Relaxed point defects in Ga2O3 (C2/m)

Each is one defect in a periodic cell, named by the atoms that it adds and removes. Nearby atoms may have rearranged, and its site needn't be the most stable one. Unless it was free, the lattice is the bulk crystal's, which may come from another functional.

One interstitial B atom (BGa32O48, charge +3), loosely relaxed in r2SCAN:
81
Lattice="7.5162 1.5195 -5.6376 -6.1277 7.5977 -0.0024 4.7393 7.5977 5.6424" pbc="T T T"
O 3.39 6.105 -5.304
Ga 5.212 2.992 -4.594
Ga 5.197 6.125 -4.6
O 1.08 7.594 -4.27
O 7.084 2.947 -4.227
Ga 7.775 4.575 -4.132
Ga 2.074 6.08 -3.973
Ga 2.087 9.105 -3.994
O 4.858 1.486 -3.414
O 4.933 4.564 -3.443
O 4.874 7.675 -3.447
O 2.75 12.164 -2.494
O 2.592 6.079 -2.201
O 8.715 7.595 -2.224
O 2.56 9.136 -2.22
O 2.522 3.042 -2.076
Ga 5.435 4.574 -1.695
Ga -0.716 6.052 -1.68
Ga 5.44 7.598 -1.701
Ga -0.65 9.089 -1.707
Ga 5.496 10.654 -1.591
Ga 5.494 13.662 -1.587
O 6.464 6.07 -1.438
O 0.304 7.564 -1.364
O 6.439 9.117 -1.425
O 0.301 10.648 -1.362
O 0.277 4.532 -1.313
O 6.498 12.157 -1.341
Ga 2.175 1.455 -1.077
Ga 2.221 7.607 -1.078
Ga 2.171 4.62 -1.044
Ga 8.357 6.127 -1.046
Ga 8.334 9.1 -1.027
Ga 2.216 10.586 -1.026
O -2.062 6.118 -0.375
O 4.121 7.581 -0.371
O 4.1 10.644 -0.372
O 4.1 13.649 -0.37
O 4.108 4.549 -0.326
O -2.009 9.138 -0.342
O 10.195 9.075 -0.329
O 2.059 12.159 0.218
O 8.141 7.567 0.345
O -4.084 7.668 0.348
O 2.078 9.077 0.334
O 2.05 6.042 0.377
O 8.128 10.622 0.382
O 1.998 3.055 0.78
Ga -1.795 10.635 0.809
Ga 3.932 6.132 0.99
Ga -2.201 7.571 0.969
Ga 3.95 9.111 1.044
Ga 3.958 12.148 1.021
Ga 3.904 15.183 1.063
O -0.439 4.68 1.373
O 5.812 6.016 1.386
O -0.33 7.665 1.417
O 5.834 9.122 1.398
O -0.1 10.636 1.433
O 5.839 12.141 1.426
Ga 6.8 7.579 1.647
Ga 0.675 6.117 1.658
Ga 0.839 9.076 1.717
Ga 6.838 10.63 1.738
Ga 0.853 12.199 1.66
O 3.568 7.572 2.198
B -3.619 10.649 2.197
O 3.518 10.634 2.176
O 3.537 13.641 2.189
O 3.434 4.253 2.289
O -2.698 9.432 2.282
O 1.25 12.16 3.437
O 1.169 15.184 3.416
O 1.258 9.092 3.481
Ga 3.992 10.63 3.947
Ga 3.999 7.601 3.99
O -1.088 13.684 4.211
O 5.005 9.125 4.325
Ga 0.866 10.632 4.597
Ga 0.813 13.667 4.556
O 2.71 10.642 5.317

One interstitial B atom (BGa32O48, charge +1), loosely relaxed in r2SCAN:
81
Lattice="7.5162 1.5195 -5.6376 -6.1277 7.5977 -0.0024 4.7393 7.5977 5.6424" pbc="T T T"
O 3.422 6.107 -5.32
Ga 5.123 3.037 -4.59
Ga 5.313 6.046 -4.625
O 6.925 3.039 -4.368
O 1.121 7.708 -4.231
Ga 2.061 9.303 -4.133
Ga 2.117 6.168 -3.995
O 4.96 7.572 -3.453
O 4.834 1.497 -3.416
O 4.815 4.587 -3.444
O 4.753 10.625 -3.222
B 3.279 10.638 -2.985
O 2.627 3.042 -2.231
O 2.565 6.141 -2.207
O 8.709 7.53 -2.228
O 2.754 9.387 -2.212
O 2.76 11.896 -2.207
Ga 5.415 4.561 -1.722
Ga -0.64 6.1 -1.676
Ga 5.436 7.559 -1.679
Ga -0.732 9.124 -1.678
Ga 5.506 10.617 -1.454
O 0.321 4.562 -1.388
O 6.479 6.038 -1.432
O 0.344 7.654 -1.39
O 6.451 9.067 -1.381
O 0.279 10.64 -1.387
O 6.438 12.17 -1.39
Ga 2.23 1.517 -1.095
Ga 2.23 4.576 -1.094
Ga 8.353 9.075 -1.084
Ga 8.353 6.092 -0.994
Ga 2.224 7.585 -0.993
Ga 2.103 10.641 -0.804
O 4.12 4.606 -0.379
O -1.984 6.052 -0.384
O 4.096 7.622 -0.368
O 10.178 9.075 -0.382
O 4.092 13.653 -0.351
O -2.014 9.108 -0.281
O 4.117 10.642 -0.229
O 2.081 3.095 0.243
O -4.052 7.542 0.249
O 8.169 7.576 0.339
O 8.094 10.631 0.308
O 2.031 6.089 0.356
O 2.017 9.097 0.373
O 2.008 12.174 0.377
Ga 3.918 6.095 1.048
Ga -2.21 7.515 0.979
Ga -2.21 10.695 0.969
Ga 3.951 9.131 1.104
Ga 3.956 12.174 1.102
Ga 3.945 15.227 1.051
O 5.823 6.105 1.344
O -0.279 4.439 1.393
O -0.33 7.549 1.402
O 5.848 9.136 1.383
O -0.33 10.598 1.378
O 5.865 12.218 1.392
Ga 0.681 2.849 1.501
Ga 0.679 5.989 1.648
Ga 6.849 7.614 1.65
Ga 0.666 9.068 1.682
Ga 6.821 10.673 1.675
Ga 0.629 12.161 1.664
O 3.573 4.55 2.183
O 3.559 7.608 2.207
O 3.555 10.652 2.241
O 3.598 13.708 2.203
O 1.163 9.101 3.429
O 1.164 12.163 3.401
O 1.208 15.194 3.405
Ga 4.031 7.601 3.986
Ga 4.033 10.646 4.009
Ga -2.106 12.157 3.963
O -1.106 13.672 4.245
O 5.045 9.12 4.281
Ga 0.819 10.656 4.564
Ga 0.824 13.67 4.555
O 2.653 10.664 5.253

One interstitial Mg atom (Ga32MgO48, charge +2), loosely relaxed in r2SCAN:
81
Lattice="7.5162 1.5195 -5.6376 -6.1277 7.5977 -0.0024 4.7393 7.5977 5.6424" pbc="T T T"
O 3.382 6.098 -5.248
Ga 5.33 3.067 -4.605
Ga 5.289 6.086 -4.55
O 7.266 3.055 -4.366
O 1.055 7.562 -4.248
Ga 8.152 4.633 -3.958
Ga 2.034 6.045 -3.967
Ga 2.008 9.086 -3.911
O 5.023 1.526 -3.451
O 4.998 4.54 -3.399
O 4.961 7.596 -3.401
Ga 3.817 1.52 -2.17
O 2.557 2.915 -2.222
O 2.587 5.965 -2.223
O 8.632 7.659 -2.189
O 2.603 9.099 -2.185
O 2.569 12.205 -2.221
Ga 5.39 10.648 -1.659
Ga 5.445 4.508 -1.621
Ga -0.689 6.089 -1.644
Ga 5.438 7.592 -1.635
O 0.258 4.506 -1.441
O 0.361 7.578 -1.39
O 6.403 9.141 -1.387
O 0.347 10.594 -1.389
O 6.397 12.161 -1.37
O 6.4 6.063 -1.339
Ga 2.267 7.501 -1.13
Ga 2.245 10.692 -1.112
Ga 2.158 4.508 -1.007
Ga 8.304 6.111 -1.05
Ga 8.268 9.109 -0.91
Mg 1.675 1.503 -0.729
O -2.057 6.134 -0.351
O 4.068 7.588 -0.354
Ga -0.052 9.081 -0.389
O 4.051 10.626 -0.353
O 4.057 13.691 -0.35
O 4.08 4.485 -0.335
O -1.949 9.108 -0.342
O 10.162 9.083 -0.292
O 2.01 6.04 0.328
O 1.885 9.11 0.328
O 1.988 12.191 0.334
O 1.992 3.1 0.4
O -4.149 7.52 0.416
O 8.102 7.598 0.4
O 8.108 10.646 0.45
Ga 3.859 6.051 1.041
Ga 3.87 9.109 1.015
Ga 3.91 15.164 1.048
Ga -2.303 7.571 1.098
Ga -2.287 10.662 1.108
Ga 3.824 12.18 1.054
O -0.244 7.759 1.307
O 5.745 9.091 1.348
O -0.247 10.512 1.323
O -0.322 4.642 1.367
O 5.754 6.032 1.405
O 5.73 12.148 1.386
Ga 6.712 7.553 1.636
Ga 6.691 10.632 1.645
Ga 0.693 6.153 1.657
Ga 0.675 12.125 1.662
Ga 0.922 9.142 1.949
O 3.365 7.591 2.141
O 3.344 10.629 2.142
O 3.556 4.562 2.242
O -2.602 9.12 2.198
O 3.503 13.69 2.238
O 1.179 15.304 3.411
O 1.102 12.17 3.456
O 1.265 9.141 3.663
Ga 3.842 7.577 3.922
Ga 3.839 10.676 3.919
Ga -2.088 12.189 4.011
O 4.749 9.127 4.082
O -1.127 13.75 4.229
Ga 0.778 13.698 4.633
Ga 0.753 10.691 4.718
O 2.646 10.702 5.348

One interstitial Zn atom (Ga32O48Zn, charge +2), loosely relaxed in r2SCAN:
81
Lattice="7.5162 1.5195 -5.6376 -6.1277 7.5977 -0.0024 4.7393 7.5977 5.6424" pbc="T T T"
O 3.404 6.098 -5.282
Ga 5.213 2.97 -4.612
Ga 5.211 6.143 -4.603
O 7.086 2.887 -4.292
O 1.077 7.549 -4.279
Ga 2.082 6.046 -3.953
Ga 2.087 9.059 -4.003
O 4.864 1.46 -3.453
O 4.998 4.553 -3.475
O 4.892 7.667 -3.438
O 2.27 12.127 -2.348
O 2.574 3.052 -2.155
O 2.598 6.047 -2.191
O 8.716 7.54 -2.241
O 2.546 9.117 -2.231
Ga 5.43 4.555 -1.71
Ga -0.731 6.06 -1.703
Ga 5.409 7.596 -1.686
Ga -0.704 9.06 -1.725
Ga 5.582 10.618 -1.58
O 0.266 4.548 -1.398
O 6.387 6.078 -1.38
O 0.3 7.561 -1.4
O 6.481 9.065 -1.393
O 0.228 10.602 -1.324
O 6.519 12.168 -1.342
Ga 2.213 7.578 -1.072
Ga 8.369 9.064 -1.058
Ga 2.168 1.542 -1.021
Ga 2.164 4.557 -1.013
Ga 8.277 6.088 -1.047
Ga 2.147 10.587 -1.049
O -2.04 6.144 -0.36
O 4.106 7.581 -0.36
O -2.007 9.146 -0.35
O 10.207 9.055 -0.362
O 4.106 10.651 -0.448
O 4.109 13.626 -0.44
O 4.122 4.531 -0.342
O 8.16 7.56 0.333
O 2.081 9.079 0.307
O 2.066 12.156 0.261
O 1.87 3.052 0.424
O 2.066 6.036 0.368
O -4.07 7.67 0.372
O 8.141 10.623 0.36
Ga -1.73 10.636 0.82
Ga 3.97 6.093 1.032
Ga -2.173 7.619 1.034
Ga 3.954 9.097 1.003
Ga 3.956 12.139 0.97
Ga 3.913 15.156 1.023
O -0.425 4.681 1.329
Ga 0.22 3.021 1.374
O 5.878 6.065 1.398
O -0.263 7.647 1.383
O 5.839 9.125 1.36
O -0.03 10.651 1.443
O 5.833 12.13 1.378
Ga 0.698 6.1 1.637
Ga 6.845 7.616 1.672
Ga 0.868 9.072 1.71
Ga 6.839 10.629 1.708
Ga 0.879 12.23 1.698
O 3.515 10.625 2.125
O 3.756 4.498 2.229
O 3.567 7.585 2.188
O -2.384 9.224 2.22
O 3.528 13.632 2.157
Zn -3.643 10.678 2.397
O 1.197 15.25 3.443
O 1.266 9.089 3.482
O 1.266 12.191 3.478
Ga 3.99 10.646 3.894
Ga 4.019 7.627 3.968
Ga -1.931 12.205 4.068
O 5.005 9.149 4.258
O -1.035 13.754 4.279
Ga 0.887 10.641 4.607
Ga 0.856 13.732 4.59
O 2.74 10.64 5.296

One interstitial Al atom (AlGa32O48, charge +3), loosely relaxed in r2SCAN:
81
Lattice="7.5162 1.5195 -5.6376 -6.1277 7.5977 -0.0024 4.7393 7.5977 5.6424" pbc="T T T"
O 3.38 6.076 -5.265
Ga 5.313 3.07 -4.706
Ga 5.271 6.067 -4.564
O 7.181 3.038 -4.263
O 1.048 7.593 -4.261
Ga 8.133 4.59 -3.973
Ga 2.014 6.052 -3.984
Ga 2.036 9.117 -3.958
O 4.799 1.505 -3.693
O 4.933 4.515 -3.434
O 4.89 7.57 -3.388
O 2.493 6.099 -2.203
O 8.563 7.627 -2.228
O 2.509 9.117 -2.176
O 2.468 12.139 -2.199
O 2.727 3.019 -2.113
Ga -1.217 9.057 -1.963
Ga 5.436 7.531 -1.655
Ga 5.452 10.663 -1.7
Ga 5.352 4.464 -1.642
Ga -0.747 6.122 -1.636
O 0.301 4.604 -1.405
O 6.374 12.199 -1.355
O 6.358 5.987 -1.333
O 0.092 7.778 -1.292
O 0.08 10.417 -1.288
O 6.319 9.103 -1.238
Ga 8.268 6.077 -1.076
Ga 2.144 7.596 -1.086
Ga 2.158 10.646 -1.075
Ga 2.195 4.59 -1.011
Ga 8.253 9.093 -1.007
Ga 2.145 1.543 -0.931
O 10.2 9.113 -0.441
O 4.056 13.646 -0.373
O 4.038 4.621 -0.304
O -2.068 6.055 -0.312
O 4.075 7.635 -0.333
O 4.085 10.621 -0.341
O -1.959 9.133 -0.247
O 8.146 7.532 0.312
O 1.756 9.139 0.324
Al -0.08 9.162 0.276
O 8.144 10.676 0.327
O 1.99 3.066 0.38
O 1.974 6.183 0.355
O -4.126 7.619 0.372
O 1.982 12.085 0.367
Ga 4.393 9.137 0.81
Ga 3.924 15.144 0.934
Ga 3.884 6.119 1.028
Ga 3.869 12.161 1.037
Ga -2.303 7.567 1.156
Ga -2.322 10.727 1.173
O -0.405 10.594 1.347
O -0.339 4.601 1.357
O -0.39 7.726 1.354
O 5.783 12.079 1.448
O 5.792 6.137 1.462
Ga 0.581 6.182 1.633
O 6.03 9.107 1.559
Ga 0.584 12.116 1.65
Ga 6.981 7.53 1.751
Ga 6.975 10.685 1.756
Ga 2.114 9.14 2.137
O 3.488 7.797 2.188
O -2.703 9.145 2.235
O 3.482 10.482 2.209
O 3.552 13.672 2.211
O 3.484 4.676 2.251
O 1.143 12.152 3.413
O 1.028 9.125 3.505
O 1.393 15.269 3.514
Ga 4.08 7.626 3.995
Ga 4.06 10.69 4.02
Ga -2.096 12.211 3.997
O -1.057 13.723 4.241
O 5.047 9.158 4.26
Ga 0.747 10.685 4.625
Ga 0.847 13.666 4.614
O 2.685 10.652 5.257

One interstitial Al atom (AlGa32O48, charge +1), loosely relaxed in r2SCAN:
81
Lattice="7.5162 1.5195 -5.6376 -6.1277 7.5977 -0.0024 4.7393 7.5977 5.6424" pbc="T T T"
O 3.389 6.07 -5.299
Ga 5.312 3.047 -4.628
Ga 5.309 6.092 -4.601
O 7.2 3.042 -4.245
O 1.041 7.606 -4.248
Ga 2.06 6.1 -4.001
Ga 2.067 9.116 -3.99
O 4.916 1.549 -3.462
O 4.928 4.561 -3.487
O 4.944 7.598 -3.435
O 2.513 6.133 -2.251
O 2.56 3.054 -2.213
O 8.759 7.576 -2.209
O 2.543 9.138 -2.215
O 2.596 12.139 -2.239
Ga 5.483 4.589 -1.762
Ga 5.418 7.547 -1.674
Ga -0.634 9.084 -1.743
Ga -0.76 6.123 -1.643
O 0.224 4.594 -1.465
O 6.36 12.147 -1.52
O 6.479 6.073 -1.429
O 0.323 7.582 -1.375
Ga 5.439 10.456 -1.392
Ga 5.434 13.836 -1.399
O 6.486 8.998 -1.271
O 0.249 10.641 -1.3
Ga 2.075 1.446 -1.171
Ga 2.077 4.647 -1.146
Ga 8.359 6.067 -1.073
Ga 2.231 7.612 -1.059
Ga 2.195 10.642 -1.061
Ga 8.373 9.068 -1.014
O 4.034 4.766 -0.6
O -2.099 8.891 -0.602
O 4.106 7.601 -0.359
O -2.045 6.093 -0.31
O 10.219 9.101 -0.329
O 4.054 10.633 -0.262
O 4.064 13.677 -0.249
O 1.862 3.039 0.147
Ga 3.82 3.028 0.202
O 2.067 9.084 0.318
O 8.139 10.664 0.332
O 2.065 12.172 0.308
O 2.037 6.034 0.364
O 8.159 7.583 0.359
O -4.083 7.652 0.382
Ga 3.924 6.035 1.036
Ga -2.19 7.624 1.076
Ga 3.915 9.103 1.069
Ga 3.903 12.155 1.109
Ga 3.87 15.198 1.097
O 5.84 6.035 1.316
O 5.824 12.159 1.315
O -0.298 4.551 1.36
O -0.264 7.609 1.389
O 5.812 9.155 1.387
Ga 0.715 3.032 1.621
Ga 6.769 7.598 1.595
Ga 0.696 6.059 1.67
Ga 0.885 9.019 1.72
O 0.039 10.629 1.665
Ga 6.854 10.658 1.665
Ga 0.873 12.246 1.711
O 3.542 7.57 2.179
O 3.475 10.629 2.215
O 3.475 13.68 2.239
Al -1.613 10.628 2.288
O 3.713 4.648 2.44
O -2.42 9.013 2.445
O 1.076 15.148 3.369
O 1.242 9.063 3.509
O 1.206 12.205 3.507
Ga 3.973 7.602 3.952
Ga 3.992 10.656 3.97
O 4.949 9.118 4.212
O -1.058 13.784 4.393
Ga 0.855 10.638 4.593
Ga 0.839 13.71 4.639
O 2.703 10.65 5.296

One interstitial Al atom (AlGa32O48, charge +2, atomic moments summing to 0.8 μB), loosely relaxed in r2SCAN:
81
Lattice="7.5162 1.5195 -5.6376 -6.1277 7.5977 -0.0024 4.7393 7.5977 5.6424" pbc="T T T"
O 3.386 6.076 -5.306
Ga 5.308 3.044 -4.632
Ga 5.311 6.086 -4.612
O 1.051 7.605 -4.255
O 7.201 3.042 -4.245
Ga 8.227 4.548 -3.995
Ga 2.07 6.097 -3.989
Ga 2.075 9.117 -3.993
O 4.91 1.543 -3.464
O 4.914 4.559 -3.493
O 4.94 7.587 -3.438
O 2.569 3.049 -2.186
O 2.554 6.119 -2.237
O 8.763 7.577 -2.211
O 2.561 9.141 -2.217
O 2.603 12.142 -2.226
Ga 5.504 4.58 -1.788
Ga -0.609 9.074 -1.763
Ga -0.745 6.11 -1.65
Ga 5.414 7.536 -1.675
O 6.332 12.153 -1.493
O 0.237 4.584 -1.439
O 6.473 6.067 -1.425
O 0.334 7.571 -1.38
Ga 5.414 10.441 -1.404
Ga 5.406 13.863 -1.415
O 6.47 8.999 -1.296
O 0.249 10.634 -1.306
Ga 2.082 1.445 -1.147
Ga 2.087 4.644 -1.135
Ga 8.35 6.073 -1.065
Ga 2.24 7.614 -1.064
Ga 2.195 10.641 -1.059
Ga 8.361 9.076 -1.027
O 4.09 4.708 -0.542
O -2.04 8.949 -0.536
O 4.105 7.598 -0.354
O -2.049 6.086 -0.331
O 10.207 9.119 -0.341
O 4.05 10.63 -0.262
O 4.057 13.68 -0.254
O 1.937 3.037 0.219
Ga 3.842 3.032 0.186
O 2.061 9.09 0.318
O 8.131 10.661 0.335
O 2.06 12.163 0.311
O 2.06 6.024 0.364
O 8.156 7.589 0.354
O -4.068 7.657 0.378
Ga 3.934 6.078 1.042
Ga -2.185 7.589 1.077
Ga 3.912 9.113 1.078
Ga 3.903 12.156 1.114
Ga 3.871 15.196 1.091
O 5.839 6.054 1.33
O 5.825 12.159 1.34
O -0.294 4.544 1.355
O -0.268 7.591 1.374
O 5.813 9.155 1.4
O -0.084 10.626 1.508
Ga 6.788 7.608 1.615
Ga 0.708 6.05 1.666
Ga 0.849 9.026 1.689
Ga 6.854 10.656 1.682
Ga 0.842 12.233 1.68
O 3.529 7.587 2.192
O 3.47 10.634 2.22
O 3.478 13.678 2.238
O 3.716 4.615 2.391
O -2.411 9.051 2.398
Al -1.598 10.632 2.381
O 1.118 15.161 3.39
O 1.161 9.095 3.481
O 1.137 12.168 3.477
Ga 3.977 7.631 3.961
Ga 3.991 10.661 3.969
O 4.963 9.137 4.24
O -1.066 13.793 4.36
Ga 0.842 10.636 4.624
Ga 0.833 13.695 4.618
O 2.695 10.649 5.288

One interstitial Cu atom (CuGa32O48, charge +1), loosely relaxed in r2SCAN:
81
Lattice="7.5162 1.5195 -5.6376 -6.1277 7.5977 -0.0024 4.7393 7.5977 5.6424" pbc="T T T"
O 3.424 6.107 -5.292
Ga 5.263 3.025 -4.603
Ga 5.265 6.111 -4.6
O 7.159 3.004 -4.321
O 1.083 7.594 -4.286
Ga 2.084 6.082 -3.99
Ga 2.067 9.113 -3.986
O 4.909 1.504 -3.453
O 4.965 4.57 -3.459
O 4.92 7.631 -3.442
Cu 3.767 11.413 -2.83
O 2.248 12.187 -2.262
O 2.598 3.049 -2.198
O 2.572 6.091 -2.22
O 8.725 7.581 -2.215
O 2.522 9.147 -2.201
Ga 5.444 4.568 -1.693
Ga -0.706 6.062 -1.682
Ga 5.39 7.601 -1.675
Ga -0.739 9.084 -1.693
Ga 5.624 10.619 -1.481
O 0.3 4.548 -1.389
O 6.391 6.103 -1.362
O 0.287 7.586 -1.402
O 0.227 10.607 -1.371
O 6.481 9.047 -1.333
O 6.485 12.209 -1.329
Ga 2.212 4.576 -1.067
Ga 2.191 7.593 -1.05
Ga 8.38 9.1 -1.057
Ga 2.201 1.533 -1.044
Ga 8.288 6.119 -1.026
Ga 2.086 10.598 -0.958
O 4.106 4.581 -0.38
O -2.044 6.103 -0.373
O 4.077 7.62 -0.357
O 10.22 9.109 -0.366
O 4.102 10.639 -0.362
O 4.079 13.652 -0.398
O -2.037 9.133 -0.343
O 2.027 3.049 0.346
O 2.052 6.068 0.339
O 8.152 10.643 0.343
O 2.039 12.161 0.323
O -4.079 7.64 0.38
O 8.174 7.588 0.356
O 2.024 9.11 0.36
Ga -2.084 10.694 0.936
Ga 3.938 6.096 1.033
Ga -2.162 7.575 1.008
Ga 3.917 9.115 1.05
Ga 3.928 12.157 1.026
Ga 3.922 15.187 1.036
O -0.352 4.643 1.317
O -0.261 7.589 1.338
O -0.225 10.686 1.342
O 5.843 6.106 1.382
O 5.829 9.144 1.372
O 5.832 12.153 1.373
Ga 0.506 3.072 1.466
Ga 0.738 6.091 1.657
Ga 6.835 7.629 1.664
Ga 0.682 9.127 1.671
Ga 6.846 10.649 1.685
Ga 0.742 12.206 1.673
O 3.607 4.545 2.186
O 3.557 7.599 2.202
O -2.237 9.104 2.242
O 3.53 10.642 2.18
O 3.561 13.665 2.184
O 1.159 9.123 3.439
O 1.219 12.188 3.436
O 1.181 15.223 3.437
Ga 4.023 10.642 3.939
Ga 4.046 7.612 3.971
Ga -2.066 12.177 3.968
O 5.036 9.137 4.253
O -1.08 13.697 4.262
Ga 0.866 10.668 4.586
Ga 0.821 13.703 4.583
O 2.717 10.645 5.28

One interstitial Cu atom (CuGa32O48, charge +3, atomic moments summing to 1.9 μB), loosely relaxed in r2SCAN:
81
Lattice="7.5162 1.5195 -5.6376 -6.1277 7.5977 -0.0024 4.7393 7.5977 5.6424" pbc="T T T"
O 3.421 6.118 -5.257
Ga 5.351 3.077 -4.699
Ga 5.332 6.105 -4.564
O 7.233 3.052 -4.337
O 1.082 7.549 -4.274
Ga 8.154 4.605 -4.004
Ga 2.057 6.027 -3.986
Ga 2.008 9.097 -3.973
O 4.943 1.504 -3.653
O 4.998 4.553 -3.43
O 4.984 7.618 -3.399
O 2.785 2.906 -2.16
O 2.603 6.004 -2.23
O 8.678 7.62 -2.212
O 2.596 9.107 -2.24
O 2.515 12.149 -2.243
Ga -1.686 9.435 -2.023
Ga -0.689 6.118 -1.656
Ga 5.432 4.556 -1.645
Ga 5.479 7.605 -1.638
Ga 5.482 10.665 -1.636
O 0.309 4.536 -1.46
O 0.085 10.464 -1.465
O 0.296 7.663 -1.388
O 6.421 6.063 -1.345
O 6.442 9.135 -1.329
O 6.437 12.199 -1.346
Ga 2.247 7.542 -1.156
Ga 8.327 6.082 -1.081
Ga 2.23 10.643 -1.148
Ga 2.205 4.565 -0.992
Ga 8.328 9.08 -0.968
Ga 1.931 1.491 -0.893
O 4.099 7.617 -0.368
O 10.231 9.083 -0.387
O 4.095 13.648 -0.376
O 4.108 4.532 -0.302
O -2.019 6.13 -0.321
O 4.1 10.613 -0.344
O -1.933 9.125 -0.219
Cu -0.003 9.059 -0.085
O 1.933 9.136 0.213
O 2.017 3.027 0.336
O 2.049 6.085 0.32
O 8.158 7.56 0.348
O 2.01 12.134 0.297
O -4.113 7.624 0.376
O 8.169 10.682 0.406
Ga 4.082 9.1 0.947
Ga 3.92 6.093 1.035
Ga 3.872 12.146 1.022
Ga 3.942 15.129 0.98
Ga -2.22 7.599 1.144
Ga -2.219 10.669 1.146
O -0.273 4.644 1.345
O 5.824 6.124 1.429
O -0.174 7.795 1.397
O -0.124 10.529 1.382
O 5.782 12.087 1.445
O 5.88 9.117 1.457
Ga 0.723 6.176 1.645
Ga 6.894 7.594 1.712
Ga 6.873 10.638 1.698
Ga 0.706 12.197 1.654
Ga 1.367 9.37 1.963
O 3.434 7.672 2.129
O 3.59 4.587 2.23
O -2.572 9.147 2.245
O 3.292 10.516 2.156
O 3.541 13.648 2.207
O 1.18 12.185 3.441
O 1.318 15.348 3.492
O 1.253 9.147 3.681
Ga 3.965 7.601 3.899
Ga 3.929 10.693 3.918
Ga -2.045 12.21 4.002
O 4.928 9.161 4.152
O -1.054 13.757 4.219
Ga 0.858 13.709 4.609
Ga 0.79 10.711 4.711
O 2.712 10.713 5.314

One interstitial Cu atom (CuGa32O48, charge +2, atomic moments summing to 0.9 μB), loosely relaxed in r2SCAN:
81
Lattice="7.5162 1.5195 -5.6376 -6.1277 7.5977 -0.0024 4.7393 7.5977 5.6424" pbc="T T T"
O 3.418 6.11 -5.302
Ga 5.24 3.017 -4.61
Ga 5.252 6.103 -4.611
O 7.13 3.005 -4.335
O 1.054 7.55 -4.276
Ga 1.99 9.082 -4.066
Ga 2.094 6.056 -3.99
O 4.88 1.493 -3.459
O 4.916 4.564 -3.471
O 4.911 7.622 -3.442
Cu 3.611 10.976 -2.755
O 2.546 9.278 -2.273
O 2.279 12.116 -2.276
O 2.595 3.04 -2.158
O 2.567 6.096 -2.214
O 8.739 7.546 -2.211
Ga 5.372 4.563 -1.703
Ga -0.681 6.063 -1.677
Ga 5.41 7.572 -1.683
Ga -0.795 9.067 -1.695
O 0.303 4.534 -1.371
O 6.396 6.056 -1.383
O 0.309 7.611 -1.424
O 0.157 10.602 -1.386
Ga 5.72 10.608 -1.415
O 6.501 12.221 -1.353
O 6.51 9.008 -1.344
Ga 8.399 9.074 -1.051
Ga 2.181 1.513 -1.025
Ga 2.203 4.574 -1.045
Ga 8.291 6.093 -1.023
Ga 2.2 7.588 -1.046
Ga 1.946 10.613 -0.872
O 4.076 4.569 -0.354
O -2.036 6.1 -0.382
O 4.07 7.629 -0.385
O 10.223 9.087 -0.359
O 4.11 10.661 -0.431
O 4.068 13.619 -0.394
O -2.055 9.108 -0.312
O 2.045 6.063 0.345
O 2.017 9.103 0.336
O 8.135 10.631 0.336
O 2.015 12.146 0.331
O 2.026 2.991 0.44
O -4.094 7.627 0.384
O 8.164 7.558 0.356
Ga -2.152 7.545 1.002
Ga 3.93 9.104 1.027
Ga -2.104 10.669 0.969
Ga 3.935 12.15 1.024
Ga 3.893 15.161 1.049
Ga 3.918 6.073 1.052
O -0.371 4.644 1.338
O -0.258 7.579 1.339
O -0.235 10.65 1.343
O 5.818 6.095 1.376
O 5.833 9.138 1.352
O 5.843 12.128 1.368
Ga 0.467 3.074 1.478
Ga 0.736 6.08 1.668
Ga 6.825 7.615 1.663
Ga 0.694 9.102 1.687
Ga 6.859 10.629 1.714
Ga 0.705 12.193 1.683
O 3.575 4.5 2.209
O 3.541 7.595 2.185
O 3.537 10.626 2.151
O 3.562 13.641 2.196
O -2.273 9.064 2.294
O 1.171 9.109 3.448
O 1.222 12.182 3.428
O 1.177 15.22 3.436
Ga 4.014 10.637 3.924
Ga 4.032 7.611 3.956
Ga -2.074 12.181 3.984
O 5.026 9.133 4.246
O -1.088 13.7 4.261
Ga 0.876 10.669 4.585
Ga 0.822 13.694 4.572
O 2.715 10.642 5.274
